Relaxed crystal structures

AgCuBeSnTe4 (I-4), relaxed in HSE06+D3:
{"group": "I-4", "cell": {"a": 6.085, "c": 11.7}, "sites": [["Ag", "2a", 0, 0, 0], ["Cu", "2c", 0, 0.5, 0.25], ["Be", "2b", 0, 0, 0.5], ["Sn", "2d", 0, 0.5, 0.75], ["Te", "8g", 0.2138, 0.2407, 0.3818]]}

CuBeAuSiTe4 (I-4), relaxed in HSE06+D3:
{"group": "I-4", "cell": {"a": 5.918, "c": 11.377}, "sites": [["Au", "2a", 0, 0, 0], ["Cu", "2c", 0, 0.5, 0.25], ["Be", "2b", 0, 0, 0.5], ["Si", "2d", 0, 0.5, 0.75], ["Te", "8g", 0.2329, 0.2265, 0.3752]]}

CuBeAuSnTe4 (I-4), relaxed in HSE06+D3:
{"group": "I-4", "cell": {"a": 6.027, "c": 11.79}, "sites": [["Au", "2a", 0, 0, 0], ["Cu", "2c", 0, 0.5, 0.25], ["Be", "2b", 0, 0, 0.5], ["Sn", "2d", 0, 0.5, 0.75], ["Te", "8g", 0.2146, 0.2439, 0.3825]]}

CuMgAuGeTe4 (I-4), relaxed in HSE06+D3:
{"group": "I-4", "cell": {"a": 6.147, "c": 11.961}, "sites": [["Cu", "2a", 0, 0, 0], ["Au", "2c", 0, 0.5, 0.25], ["Mg", "2b", 0, 0, 0.5], ["Ge", "2d", 0, 0.5, 0.75], ["Te", "8g", 0.2723, 0.2543, 0.3761]]}

CuZnAuGeTe4 (I-4), relaxed in HSE06+D3:
{"group": "I-4", "cell": {"a": 6.07, "c": 11.801}, "sites": [["Cu", "2a", 0, 0, 0], ["Au", "2c", 0, 0.5, 0.25], ["Zn", "2b", 0, 0, 0.5], ["Ge", "2d", 0, 0.5, 0.75], ["Te", "8g", 0.2631, 0.2474, 0.38]]}

CuBeAuGeTe4 (I-4), relaxed in HSE06+D3:
{"group": "I-4", "cell": {"a": 5.961, "c": 11.471}, "sites": [["Cu", "2a", 0, 0, 0], ["Au", "2c", 0, 0.5, 0.25], ["Be", "2b", 0, 0, 0.5], ["Ge", "2d", 0, 0.5, 0.75], ["Te", "8g", 0.2473, 0.2328, 0.3868]]}

CuCdAuSiTe4 (P222), relaxed in HSE06+D3:
{"group": "P222", "cell": {"a": 5.097, "b": 6.554, "c": 7.207}, "sites": [["Cu", "1a", 0, 0, 0], ["Cd", "1f", 0.5, 0, 0.5], ["Au", "1c", 0, 0.5, 0], ["Si", "1b", 0.5, 0, 0], ["Te", "4u", 0.2782, 0.2435, 0.7772]]}
